Relaxed structures: Pm-3n V3Si(100) on Fm-3m Al(111)

3 cells of V3Si(100) on 10 of Al(111), with [010] along [1-21]; the film is strained by +4.2% and +0.3% in the plane and −1.6% along its normal. The learned potential PET-MAD placed the film on the substrate, for up to three pairs of terminations. DFT then relaxed up to 6 Å on each side of the interface, with the rest of the substrate held and the rest of the film rigid, and the same atoms of each slab alone.

The interface (60 Al, 15 Si and 45 V atoms), relaxed in r2SCAN+rVV10:
120
Lattice="0 4.8717 0 -14.0635 0 0 0 0 38.4" pbc="T T F"
Al -12.659 0.803 7.38
Al -9.846 0.803 7.38
Al -7.033 0.803 7.38
Al -4.221 0.803 7.38
Al -1.408 0.803 7.38
Al -11.252 3.239 7.38
Al -8.44 3.239 7.38
Al -5.627 3.239 7.38
Al -2.814 3.239 7.38
Al -0.002 3.239 7.38
Al -14.062 1.62 9.698
Al -11.249 1.62 9.698
Al -8.437 1.62 9.698
Al -5.624 1.62 9.698
Al -2.811 1.62 9.698
Al -12.655 4.056 9.698
Al -9.843 4.056 9.698
Al -7.03 4.056 9.698
Al -4.217 4.056 9.698
Al -1.405 4.056 9.698
Al -11.251 0 11.995
Al -8.438 0 11.995
Al -5.625 0 11.995
Al -2.813 0 11.995
Al 0 0 11.995
Al -12.657 2.436 11.995
Al -9.844 2.436 11.995
Al -7.032 2.436 11.995
Al -4.219 2.436 11.995
Al -1.406 2.436 11.995
Al -12.657 0.812 14.291
Al -9.844 0.812 14.291
Al -7.032 0.812 14.291
Al -4.219 0.812 14.291
Al -1.406 0.812 14.291
Al -11.251 3.248 14.291
Al -8.438 3.248 14.291
Al -5.625 3.248 14.291
Al -2.813 3.248 14.291
Al 0 3.248 14.291
Al -4.307 3.94 16.399
Al -6.947 3.981 16.444
Al -8.544 1.79 16.551
Al -2.665 1.792 16.585
Al -10.181 4.176 16.634
Al -1.135 4.185 16.675
Al -13.846 1.779 16.753
Al -5.637 1.529 17.07
Al -11.183 1.761 17.562
Al -12.72 4.224 18.023
Al -3.19 0 18.384
Al -8.237 4.861 18.395
Al -5.719 4.425 19.47
Al -0.889 4.39 19.529
Al -13.398 1.895 19.635
Al -10.552 4.408 19.563
Al -6.996 2.003 19.747
Al -9.542 1.978 19.826
Al -4.493 1.99 19.763
Al -1.996 1.988 19.76
V -12.757 4.324 20.84
V -8.1 4.341 20.79
V -3.324 4.34 20.769
V -5.697 3.148 21.924
V -0.942 3.147 21.948
V -5.694 0.716 21.956
V -0.951 0.702 21.96
Si -12.668 1.913 22.046
Si -3.311 1.919 22.048
V -10.387 3.162 22.041
V -10.374 0.698 22.058
Si -8.055 1.922 22.069
V -3.333 4.361 23.035
V -12.699 4.351 23.077
V -8.034 4.363 23.057
V -13.925 1.921 24.266
V -11.501 1.923 24.292
V -9.235 1.917 24.287
V -6.808 1.922 24.273
V -4.547 1.919 24.257
V -2.125 1.918 24.269
Si -10.36 4.354 24.31
Si -5.677 4.354 24.251
Si -0.999 4.354 24.262
V -3.34 4.359 25.442
V -12.723 4.359 25.451
V -8.015 4.359 25.457
V -10.369 0.715 26.566
V -5.682 0.715 26.566
V -0.994 0.715 26.566
Si -12.712 1.922 26.566
Si -8.024 1.922 26.566
Si -3.337 1.922 26.566
V -10.37 3.128 26.566
V -5.682 3.128 26.566
V -0.994 3.128 26.566
V -12.71 4.359 27.696
V -8.022 4.359 27.696
V -3.335 4.359 27.696
V -13.916 1.921 28.829
V -11.507 1.921 28.831
V -9.228 1.921 28.829
V -6.819 1.921 28.831
V -4.54 1.921 28.829
V -2.131 1.921 28.831
Si -10.367 4.358 28.824
Si -5.68 4.358 28.824
Si -0.992 4.358 28.824
V -12.71 4.362 30.132
V -8.022 4.362 30.132
V -3.335 4.362 30.132
V -10.372 0.697 31.02
V -5.684 0.697 31.02
V -0.997 0.697 31.02
V -10.369 3.149 31.018
V -5.681 3.149 31.018
V -0.993 3.149 31.018
Si -12.714 1.926 31.085
Si -8.027 1.926 31.085
Si -3.339 1.926 31.085

The strained slab of Pm-3n V3Si(100) alone (15 Si and 45 V atoms), relaxed in r2SCAN+rVV10:
60
Lattice="0 4.8717 0 -14.0635 0 0 0 0 24" pbc="T T F"
V -12.722 4.357 6.898
V -8.035 4.357 6.898
V -3.347 4.358 6.898
Si -12.722 1.921 7.91
Si -8.035 1.921 7.91
Si -3.347 1.922 7.91
V -10.379 0.682 8.043
V -5.691 0.682 8.043
V -1.003 0.682 8.043
V -10.379 3.161 8.043
V -5.691 3.161 8.043
V -1.003 3.161 8.043
V -12.723 4.357 8.988
V -8.035 4.357 8.988
V -3.347 4.358 8.988
V -13.933 1.921 10.222
V -11.513 1.921 10.223
V -9.245 1.921 10.222
V -6.825 1.921 10.223
V -4.557 1.922 10.222
V -2.137 1.921 10.223
Si -10.379 4.357 10.292
Si -5.691 4.357 10.292
Si -1.003 4.357 10.292
V -12.723 4.358 11.43
V -8.035 4.358 11.43
V -3.347 4.358 11.43
V -10.379 0.714 12.536
V -5.692 0.714 12.536
V -1.004 0.714 12.536
Si -12.722 1.922 12.536
Si -8.035 1.922 12.536
Si -3.347 1.922 12.536
V -10.38 3.128 12.536
V -5.692 3.128 12.536
V -1.004 3.128 12.536
V -12.72 4.359 13.667
V -8.033 4.359 13.667
V -3.345 4.359 13.667
V -13.926 1.921 14.8
V -11.517 1.921 14.802
V -9.238 1.921 14.8
V -6.829 1.921 14.802
V -4.55 1.921 14.8
V -2.142 1.921 14.802
Si -10.377 4.358 14.795
Si -5.69 4.358 14.795
Si -1.002 4.358 14.795
V -12.72 4.362 16.103
V -8.033 4.362 16.103
V -3.345 4.362 16.103
V -10.382 0.697 16.991
V -5.694 0.697 16.991
V -1.007 0.697 16.991
V -10.379 3.148 16.989
V -5.691 3.148 16.989
V -1.003 3.148 16.989
Si -12.725 1.926 17.056
Si -8.037 1.926 17.056
Si -3.349 1.926 17.056

The interface (60 Al, 15 Si and 45 V atoms), relaxed in r2SCAN+rVV10:
120
Lattice="0 4.8717 0 -14.0635 0 0 0 0 38.4" pbc="T T F"
Al -12.659 0.803 7.368
Al -9.846 0.803 7.368
Al -7.033 0.803 7.368
Al -4.221 0.803 7.368
Al -1.408 0.803 7.368
Al -11.252 3.239 7.368
Al -8.44 3.239 7.368
Al -5.627 3.239 7.368
Al -2.814 3.239 7.368
Al -0.002 3.239 7.368
Al -14.062 1.62 9.687
Al -11.249 1.62 9.687
Al -8.437 1.62 9.687
Al -5.624 1.62 9.687
Al -2.811 1.62 9.687
Al -12.655 4.056 9.687
Al -9.843 4.056 9.687
Al -7.03 4.056 9.687
Al -4.217 4.056 9.687
Al -1.405 4.056 9.687
Al -11.251 0 11.983
Al -8.438 0 11.983
Al -5.625 0 11.983
Al -2.813 0 11.983
Al 0 0 11.983
Al -12.657 2.436 11.983
Al -9.844 2.436 11.983
Al -7.032 2.436 11.983
Al -4.219 2.436 11.983
Al -1.406 2.436 11.983
Al -12.657 0.812 14.28
Al -9.844 0.812 14.28
Al -7.032 0.812 14.28
Al -4.219 0.812 14.28
Al -1.406 0.812 14.28
Al -11.251 3.248 14.28
Al -8.438 3.248 14.28
Al -5.625 3.248 14.28
Al -2.813 3.248 14.28
Al 0 3.248 14.28
Al -2.814 1.638 16.547
Al -11.258 1.614 16.577
Al -8.432 1.615 16.58
Al -14.039 1.651 16.563
Al -5.649 1.654 16.57
Al -12.649 4.07 16.603
Al -9.844 4.087 16.64
Al -7.042 4.071 16.608
Al -4.215 4.092 16.563
Al -1.412 4.093 16.559
Al -5.543 0.032 18.807
Al -0.091 0.026 18.804
Al -9.851 2.401 18.811
Al -4.196 2.466 18.842
Al -1.409 2.462 18.822
Al -2.818 0.002 18.901
Al -12.64 2.464 18.959
Al -7.056 2.465 18.971
Al -11.355 4.814 18.986
Al -8.34 4.812 18.998
V -13.406 1.098 21.047
V -4.059 1.068 21.027
V -1.639 1.097 21.023
V -11.024 1.418 21.049
V -6.353 1.071 21.054
V -8.73 1.415 21.052
Si -5.203 3.52 21.09
Si -0.492 3.545 21.09
Si -9.878 3.827 21.109
V -2.847 3.557 21.98
V -12.22 3.669 21.983
V -7.538 3.659 21.98
V -9.879 2.455 23.247
V -5.193 4.814 23.25
V -9.88 0.039 23.308
Si -12.225 1.21 23.287
Si -7.534 1.206 23.291
Si -2.847 1.15 23.265
V -5.184 2.372 23.28
V -0.511 2.381 23.275
V -0.502 4.821 23.252
V -2.848 3.595 24.346
V -12.222 3.642 24.362
V -7.536 3.639 24.364
V -13.44 1.185 25.546
V -11.013 1.2 25.549
V -8.747 1.199 25.549
V -6.319 1.182 25.548
V -4.059 1.175 25.541
V -1.637 1.176 25.541
Si -9.879 3.633 25.559
Si -5.189 3.617 25.553
Si -0.506 3.618 25.552
V -12.222 3.623 26.705
V -7.534 3.623 26.705
V -2.847 3.623 26.705
Si -12.226 1.187 27.804
Si -7.538 1.187 27.804
Si -2.85 1.187 27.804
V -9.882 2.381 27.835
V -5.194 2.381 27.835
V -0.506 2.381 27.835
V -9.881 4.863 27.835
V -5.193 4.863 27.835
V -0.505 4.863 27.835
V -12.223 3.624 29.09
V -7.536 3.624 29.09
V -2.848 3.624 29.09
V -13.36 1.185 30.061
V -11.088 1.187 30.06
V -8.672 1.185 30.061
V -6.4 1.187 30.06
V -3.984 1.185 30.061
V -1.712 1.187 30.06
Si -9.88 3.625 30.122
Si -5.192 3.625 30.122
Si -0.504 3.625 30.122
V -12.225 3.627 31.16
V -7.537 3.627 31.16
V -2.849 3.627 31.16

The strained slab of Pm-3n V3Si(100) alone (15 Si and 45 V atoms), relaxed in r2SCAN+rVV10:
60
Lattice="0 4.8717 0 -14.0635 0 0 0 0 24" pbc="T T F"
Si -9.878 3.617 6.86
Si -5.19 3.617 6.86
Si -0.502 3.617 6.86
V -13.588 1.184 6.99
V -10.856 1.179 6.99
V -8.9 1.183 6.99
V -6.169 1.18 6.99
V -4.212 1.184 6.99
V -1.481 1.179 6.989
V -12.222 3.617 7.867
V -7.534 3.617 7.867
V -2.846 3.617 7.867
Si -12.222 1.181 9.162
Si -7.534 1.181 9.162
Si -2.847 1.181 9.162
V -9.879 2.418 9.165
V -5.191 2.418 9.166
V -0.503 2.418 9.166
V -9.878 4.815 9.166
V -5.19 4.815 9.166
V -0.502 4.815 9.166
V -12.222 3.617 10.257
V -7.534 3.617 10.257
V -2.847 3.617 10.257
V -13.429 1.181 11.433
V -11.016 1.181 11.434
V -8.741 1.181 11.433
V -6.328 1.181 11.434
V -4.053 1.181 11.433
V -1.641 1.181 11.434
Si -9.878 3.617 11.452
Si -5.19 3.617 11.452
Si -0.502 3.617 11.452
V -12.221 3.617 12.601
V -7.533 3.617 12.601
V -2.846 3.617 12.601
Si -12.225 1.181 13.699
Si -7.537 1.181 13.699
Si -2.849 1.181 13.699
V -9.881 2.375 13.73
V -5.193 2.375 13.73
V -0.505 2.375 13.73
V -9.88 4.857 13.731
V -5.192 4.857 13.731
V -0.504 4.857 13.731
V -12.222 3.619 14.986
V -7.535 3.619 14.986
V -2.847 3.619 14.986
V -13.359 1.179 15.957
V -11.087 1.182 15.956
V -8.671 1.179 15.957
V -6.399 1.182 15.956
V -3.983 1.179 15.957
V -1.711 1.182 15.956
Si -9.879 3.619 16.018
Si -5.191 3.619 16.018
Si -0.503 3.619 16.018
V -12.224 3.621 17.056
V -7.536 3.621 17.056
V -2.848 3.621 17.056
